Relaxed surfaces of InAuZn3Pd3 (R3m)

Miller indices refer to the conventional cell with roughly a = 4.4 Å, c = 21.6 Å. A slab's termination, or an adsorbate's site, needn't be the most stable one. Unless it was free, the lattice is the bulk crystal's, which may come from another functional.

A (01-18) slab (4 Au, 4 In, 12 Pd and 12 Zn atoms), relaxed in r2SCAN with the first 16 atoms held:
32
Lattice="4.4013 0 0 0 12.4964 0 0 0 21.1623" pbc="T T F"
Pd 2.201 1.664 9.4
Pd 2.201 4.779 9.387
In 0 6.372 9.431
Zn 0 9.503 9.44
Zn 0 0.177 9.505
Zn 0 3.289 9.489
Au 2.201 11.135 9.538
Pd 2.201 8.025 9.558
Pd 0 1.679 11.605
In 2.201 3.272 11.648
Pd 0 11.06 11.617
Zn 2.201 0.189 11.706
Zn 2.201 6.402 11.657
Zn 2.201 9.573 11.722
Pd 0 4.925 11.775
Au 0 8.035 11.756
In 2.201 9.543 6.923
Zn 2.201 0.156 7.216
Zn 2.201 3.254 7.245
Au 0 1.695 7.311
Pd 0 4.708 7.343
Zn 2.201 6.38 7.257
Pd 0 7.988 7.323
Pd 0 11.162 7.435
Pd 2.201 7.969 13.723
Pd 2.201 11.071 13.743
Pd 2.201 1.729 13.803
Zn 0 3.286 13.909
Au 2.201 4.953 13.935
Zn 0 9.563 13.922
Zn 0 6.488 14.001
In 0 0.143 14.134

A (01-18) slab (4 Au, 4 In, 12 Pd and 12 Zn atoms), relaxed in r2SCAN with the first 16 atoms held:
32
Lattice="4.4013 0 0 0 12.4964 0 0 0 21.1623" pbc="T T F"
In 2.201 9.543 5.673
Zn 2.201 0.156 5.966
Zn 2.201 3.254 5.995
Zn 2.201 6.38 6.007
Au 0 1.695 6.061
Pd 0 4.708 6.093
Pd 0 7.988 6.073
Pd 0 11.162 6.185
Pd 2.201 1.664 8.15
Pd 2.201 4.779 8.137
Zn 0 3.289 8.239
In 0 6.372 8.181
Zn 0 9.503 8.19
Zn 0 0.177 8.255
Pd 2.201 8.025 8.308
Au 2.201 11.135 8.288
Pd 0 1.63 10.36
In 2.201 3.247 10.382
Pd 0 4.874 10.405
Zn 2.201 6.378 10.366
Au 0 8.025 10.433
Zn 2.201 9.587 10.416
Pd 0 11.102 10.364
Zn 2.201 0.16 10.457
Pd 2.201 7.964 12.404
Pd 2.201 1.715 12.549
Pd 2.201 11.044 12.481
Zn 0 3.288 12.621
Au 2.201 4.944 12.644
Zn 0 9.538 12.624
Zn 0 6.467 12.669
In 0 0.125 12.895

A (01-18) slab (4 Au, 4 In, 12 Pd and 12 Zn atoms), relaxed in r2SCAN with the first 16 atoms held:
32
Lattice="4.4013 0 0 0 12.4964 0 0 0 21.1623" pbc="T T F"
In 0 0.143 5.778
Zn 0 6.488 5.912
Zn 0 3.286 6.004
Au 2.201 4.953 5.977
Zn 0 9.563 5.99
Pd 2.201 1.729 6.109
Pd 2.201 7.969 6.19
Pd 2.201 11.071 6.169
Pd 0 4.925 8.137
Zn 2.201 0.189 8.206
Au 0 8.035 8.157
Zn 2.201 9.573 8.19
Pd 0 1.679 8.308
In 2.201 3.272 8.264
Zn 2.201 6.402 8.255
Pd 0 11.06 8.295
Zn 0 0.157 10.372
Pd 2.201 1.634 10.413
Zn 0 3.259 10.389
Pd 2.201 4.808 10.439
Pd 2.201 8.104 10.352
Au 2.201 11.093 10.371
In 0 6.422 10.456
Zn 0 9.548 10.476
Pd 0 4.715 12.502
Pd 0 11.188 12.487
Au 0 1.697 12.556
Zn 2.201 3.258 12.577
Zn 2.201 6.387 12.609
Pd 0 8.008 12.583
Zn 2.201 0.176 12.659
In 2.201 9.56 13.009

A (01-18) slab with H added as an adsorbate (8 Au, 1 H, 8 In, 24 Pd and 24 Zn atoms), relaxed in r2SCAN with the first 32 atoms held:
65
Lattice="8.8026 0 0 0 12.4964 0 0 0 21.1623" pbc="T T F"
In 2.201 9.543 5.673
In 6.602 9.543 5.673
Zn 2.201 0.156 5.966
Zn 6.602 0.156 5.966
Zn 2.201 3.254 5.995
Zn 6.602 3.254 5.995
Zn 2.201 6.38 6.007
Zn 6.602 6.38 6.007
Au 0 1.695 6.061
Au 4.401 1.695 6.061
Pd 0 4.708 6.093
Pd 4.401 4.708 6.093
Pd 0 7.988 6.073
Pd 4.401 7.988 6.073
Pd 0 11.162 6.185
Pd 4.401 11.162 6.185
Pd 2.201 1.664 8.15
Pd 6.602 1.664 8.15
Pd 2.201 4.779 8.137
Pd 6.602 4.779 8.137
Zn 0 3.289 8.239
Zn 4.401 3.289 8.239
In 0 6.372 8.181
In 4.401 6.372 8.181
Zn 0 9.503 8.19
Zn 4.401 9.503 8.19
Zn 0 0.177 8.255
Zn 4.401 0.177 8.255
Pd 2.201 8.025 8.308
Pd 6.602 8.025 8.308
Au 2.201 11.135 8.288
Au 6.602 11.135 8.288
Pd 8.799 1.635 10.346
Pd 4.392 11.095 10.346
Zn 6.593 0.172 10.443
Pd 4.381 1.626 10.351
In 2.193 3.244 10.388
In 6.587 3.241 10.371
Pd 8.797 4.848 10.375
Pd 4.384 4.859 10.38
Zn 2.192 6.406 10.392
Zn 6.593 6.361 10.36
Au 4.387 8.037 10.43
Au 8.795 8.025 10.431
Zn 2.189 9.591 10.412
Zn 6.589 9.586 10.424
Pd 8.799 11.096 10.36
Zn 2.189 0.12 10.48
Pd 6.576 7.939 12.39
Pd 2.179 1.674 12.529
Pd 6.577 1.722 12.54
Pd 2.133 8.027 12.469
Pd 6.574 11.065 12.473
Zn 4.367 3.281 12.602
Zn 8.792 3.279 12.606
Au 6.58 4.911 12.64
Au 2.181 4.977 12.634
Zn 4.385 6.448 12.618
Zn 8.764 6.436 12.625
Zn 4.446 9.539 12.634
Zn 8.709 9.546 12.612
Pd 2.154 10.969 12.568
In 4.376 0.117 12.869
In 8.773 0.126 12.881
H 2.669 9.467 13.442

A (01-18) slab with H added as an adsorbate (8 Au, 1 H, 8 In, 24 Pd and 24 Zn atoms), relaxed in r2SCAN with the first 32 atoms held:
65
Lattice="8.8026 0 0 0 12.4964 0 0 0 21.1623" pbc="T T F"
In 2.201 9.543 5.673
In 6.602 9.543 5.673
Zn 2.201 0.156 5.966
Zn 6.602 0.156 5.966
Zn 2.201 3.254 5.995
Zn 6.602 3.254 5.995
Zn 2.201 6.38 6.007
Zn 6.602 6.38 6.007
Au 0 1.695 6.061
Au 4.401 1.695 6.061
Pd 0 4.708 6.093
Pd 4.401 4.708 6.093
Pd 0 7.988 6.073
Pd 4.401 7.988 6.073
Pd 0 11.162 6.185
Pd 4.401 11.162 6.185
Pd 2.201 1.664 8.15
Pd 6.602 1.664 8.15
Pd 2.201 4.779 8.137
Pd 6.602 4.779 8.137
Zn 0 3.289 8.239
Zn 4.401 3.289 8.239
In 0 6.372 8.181
In 4.401 6.372 8.181
Zn 0 9.503 8.19
Zn 4.401 9.503 8.19
Zn 0 0.177 8.255
Zn 4.401 0.177 8.255
Pd 2.201 8.025 8.308
Pd 6.602 8.025 8.308
Au 2.201 11.135 8.288
Au 6.602 11.135 8.288
Pd 0.043 1.624 10.35
Pd 4.454 1.643 10.35
Zn 2.251 0.166 10.446
In 2.231 3.239 10.369
In 6.665 3.26 10.38
Pd 4.446 4.849 10.387
Pd 0.061 4.92 10.441
Zn 2.234 6.385 10.375
Zn 6.622 6.378 10.361
Au 0.011 8.033 10.407
Zn 2.228 9.587 10.422
Zn 6.624 9.585 10.416
Pd 0.051 11.086 10.374
Pd 4.447 11.113 10.355
Zn 6.652 0.161 10.451
Au 4.389 8.02 10.457
Pd 6.663 7.958 12.387
Pd 2.314 1.708 12.54
Pd 6.709 1.722 12.538
Pd 2.346 7.975 12.469
Pd 6.728 11.042 12.483
Pd 2.313 11.074 12.472
Zn 0.103 3.271 12.617
Zn 4.528 3.291 12.617
Au 2.311 4.888 12.622
Zn 4.52 6.411 12.644
Zn 0.108 9.536 12.627
Zn 4.53 9.577 12.609
Au 6.74 4.956 12.655
Zn 0.124 6.49 12.677
In 0.106 0.136 12.899
In 4.526 0.13 12.881
H 1.08 8.007 13.596

A (01-18) slab with CO added as an adsorbate (8 Au, 1 C, 8 In, 1 O, 24 Pd and 24 Zn atoms), relaxed in r2SCAN with the first 32 atoms held:
66
Lattice="8.8026 0 0 0 12.4964 0 0 0 21.1623" pbc="T T F"
In 0 0.143 5.778
In 4.401 0.143 5.778
Zn 0 6.488 5.912
Zn 4.401 6.488 5.912
Zn 0 3.286 6.004
Zn 4.401 3.286 6.004
Au 2.201 4.953 5.977
Au 6.602 4.953 5.977
Zn 0 9.563 5.99
Zn 4.401 9.563 5.99
Pd 2.201 1.729 6.109
Pd 6.602 1.729 6.109
Pd 2.201 7.969 6.19
Pd 6.602 7.969 6.19
Pd 2.201 11.071 6.169
Pd 6.602 11.071 6.169
Pd 0 4.925 8.137
Pd 4.401 4.925 8.137
Zn 2.201 0.189 8.206
Zn 6.602 0.189 8.206
Au 0 8.035 8.157
Au 4.401 8.035 8.157
Zn 2.201 9.573 8.19
Zn 6.602 9.573 8.19
Pd 0 1.679 8.308
Pd 4.401 1.679 8.308
In 2.201 3.272 8.264
In 6.602 3.272 8.264
Zn 2.201 6.402 8.255
Zn 6.602 6.402 8.255
Pd 0 11.06 8.295
Pd 4.401 11.06 8.295
Zn 0 0.129 10.349
Pd 2.189 8.098 10.332
Pd 6.613 8.098 10.332
Zn 4.401 0.169 10.37
Pd 2.185 1.623 10.405
Pd 6.618 1.623 10.405
Zn 4.401 3.245 10.393
Zn 0 3.285 10.403
Zn 0 9.555 10.448
Au 2.21 11.089 10.367
Au 6.593 11.089 10.367
Pd 2.178 4.797 10.469
Pd 6.625 4.797 10.469
In 0 6.397 10.486
In 4.401 6.416 10.455
Zn 4.401 9.534 10.459
Au 0 1.633 12.508
Zn 2.226 3.21 12.534
Zn 6.577 3.21 12.534
Pd 4.401 4.696 12.496
Zn 2.25 6.459 12.547
Zn 6.553 6.459 12.547
Pd 0 11.17 12.482
Pd 4.401 11.18 12.463
Au 4.401 1.677 12.585
Pd 4.401 8.035 12.579
Pd 0 8.067 12.555
Zn 2.208 0.146 12.654
Zn 6.595 0.146 12.654
Pd 0 4.687 12.687
In 2.208 9.58 13.031
In 6.595 9.58 13.031
C 0 4.84 14.605
O 0 4.925 15.742

A (01-18) slab with CO added as an adsorbate (8 Au, 1 C, 8 In, 1 O, 24 Pd and 24 Zn atoms), relaxed in r2SCAN with the first 32 atoms held:
66
Lattice="8.8026 0 0 0 12.4964 0 0 0 21.1623" pbc="T T F"
In 2.201 9.543 5.673
In 6.602 9.543 5.673
Zn 2.201 0.156 5.966
Zn 6.602 0.156 5.966
Zn 2.201 3.254 5.995
Zn 6.602 3.254 5.995
Zn 2.201 6.38 6.007
Zn 6.602 6.38 6.007
Au 0 1.695 6.061
Au 4.401 1.695 6.061
Pd 0 4.708 6.093
Pd 4.401 4.708 6.093
Pd 0 7.988 6.073
Pd 4.401 7.988 6.073
Pd 0 11.162 6.185
Pd 4.401 11.162 6.185
Pd 2.201 1.664 8.15
Pd 6.602 1.664 8.15
Pd 2.201 4.779 8.137
Pd 6.602 4.779 8.137
Zn 0 3.289 8.239
Zn 4.401 3.289 8.239
In 0 6.372 8.181
In 4.401 6.372 8.181
Zn 0 9.503 8.19
Zn 4.401 9.503 8.19
Zn 0 0.177 8.255
Zn 4.401 0.177 8.255
Pd 2.201 8.025 8.308
Pd 6.602 8.025 8.308
Au 2.201 11.135 8.288
Au 6.602 11.135 8.288
Zn 6.602 6.358 10.348
Zn 6.602 0.186 10.422
Pd 0.017 1.635 10.353
Pd 4.384 1.635 10.353
In 6.602 3.237 10.369
In 2.201 3.253 10.396
Pd 0.006 4.853 10.378
Pd 4.396 4.853 10.378
Zn 2.201 6.393 10.405
Au 0.034 8.016 10.438
Au 4.367 8.016 10.438
Zn 2.201 9.597 10.41
Zn 6.602 9.583 10.43
Pd 0.024 11.101 10.36
Pd 4.377 11.101 10.36
Zn 2.201 0.12 10.502
Pd 6.602 7.889 12.382
Pd 2.201 1.694 12.539
Pd 6.602 1.717 12.536
Pd 6.602 11.142 12.464
Zn 0.006 3.283 12.604
Zn 4.395 3.283 12.604
Au 6.602 4.895 12.64
Zn 4.41 6.419 12.632
Zn 8.794 6.419 12.632
Pd 2.201 8.066 12.55
Zn 4.584 9.562 12.553
Zn 8.62 9.562 12.553
Au 2.201 4.985 12.662
Pd 2.201 10.89 12.662
In 0.02 0.135 12.89
In 4.382 0.135 12.89
C 2.201 9.395 14.11
O 2.201 9.363 15.268

A (01-18) slab with CO added as an adsorbate (8 Au, 1 C, 8 In, 1 O, 24 Pd and 24 Zn atoms), relaxed in r2SCAN with the first 32 atoms held:
66
Lattice="8.8026 0 0 0 12.4964 0 0 0 21.1623" pbc="T T F"
In 2.201 9.543 5.673
In 6.602 9.543 5.673
Zn 2.201 0.156 5.966
Zn 6.602 0.156 5.966
Zn 2.201 3.254 5.995
Zn 6.602 3.254 5.995
Zn 2.201 6.38 6.007
Zn 6.602 6.38 6.007
Au 0 1.695 6.061
Au 4.401 1.695 6.061
Pd 0 4.708 6.093
Pd 4.401 4.708 6.093
Pd 0 7.988 6.073
Pd 4.401 7.988 6.073
Pd 0 11.162 6.185
Pd 4.401 11.162 6.185
Pd 2.201 1.664 8.15
Pd 6.602 1.664 8.15
Pd 2.201 4.779 8.137
Pd 6.602 4.779 8.137
Zn 0 3.289 8.239
Zn 4.401 3.289 8.239
In 0 6.372 8.181
In 4.401 6.372 8.181
Zn 0 9.503 8.19
Zn 4.401 9.503 8.19
Zn 0 0.177 8.255
Zn 4.401 0.177 8.255
Pd 2.201 8.025 8.308
Pd 6.602 8.025 8.308
Au 2.201 11.135 8.288
Au 6.602 11.135 8.288
Pd 0.009 11.113 10.346
Pd 4.393 11.113 10.346
Zn 2.201 0.174 10.444
Zn 6.602 0.173 10.437
Pd 4.404 1.637 10.352
Pd 8.8 1.637 10.352
In 2.201 3.235 10.372
In 6.602 3.251 10.373
Pd 0.011 4.847 10.373
Pd 4.39 4.847 10.373
Zn 2.201 6.405 10.421
Zn 6.602 6.363 10.369
Zn 2.201 9.571 10.438
Zn 6.602 9.584 10.421
Au 0.043 8.015 10.463
Au 4.359 8.015 10.463
Pd 6.602 7.947 12.386
Pd 2.201 1.716 12.548
Pd 6.602 1.724 12.538
Pd 2.201 11.089 12.462
Pd 6.602 11.095 12.473
Zn 0 3.274 12.627
Zn 4.401 3.274 12.627
Au 2.201 4.885 12.635
Zn 4.432 6.385 12.595
Zn 8.772 6.385 12.595
Pd 2.201 7.983 12.648
Zn 4.469 9.604 12.558
Zn 8.735 9.604 12.558
Au 6.602 4.885 12.671
In 4.403 0.15 12.905
In 8.801 0.15 12.905
C 2.201 8.283 14.542
O 2.201 8.416 15.675
